Relaxed crystal structures

TlScSe2 (R-3m), relaxed in HSE06:
{"group": "R-3m", "cell": {"a": 3.961, "c": 23.162}, "sites": [["Tl", "3a", 0, 0, 0], ["Sc", "3b", 0, 0, 0.5], ["Se", "6c", 0, 0, 0.2311]]}

TlScTe2 (R-3m), relaxed in HSE06:
{"group": "R-3m", "cell": {"a": 4.252, "c": 24.401}, "sites": [["Tl", "3a", 0, 0, 0], ["Sc", "3b", 0, 0, 0.5], ["Te", "6c", 0, 0, 0.2336]]}

TlBiTe2 (R-3m), relaxed in HSE06:
{"group": "R-3m", "cell": {"a": 4.54, "c": 23.889}, "sites": [["Tl", "3a", 0, 0, 0], ["Bi", "3b", 0, 0, 0.5], ["Te", "6c", 0, 0, 0.2398]]}

TlYTe2 (R-3m), relaxed in HSE06:
{"group": "R-3m", "cell": {"a": 4.442, "c": 24.525}, "sites": [["Tl", "3a", 0, 0, 0], ["Y", "3b", 0, 0, 0.5], ["Te", "6c", 0, 0, 0.2374]]}

KTlI2 (R-3m), relaxed in HSE06:
{"group": "R-3m", "cell": {"a": 5.038, "c": 24.792}, "sites": [["Tl", "3a", 0, 0, 0], ["K", "3b", 0, 0, 0.5], ["I", "6c", 0, 0, 0.2499]]}

K2TlI (R-3m), relaxed in HSE06:
{"group": "R-3m", "cell": {"a": 4.447, "c": 31.561}, "sites": [["Tl", "3a", 0, 0, 0], ["I", "3b", 0, 0, 0.5], ["K", "6c", 0, 0, 0.2405]]}
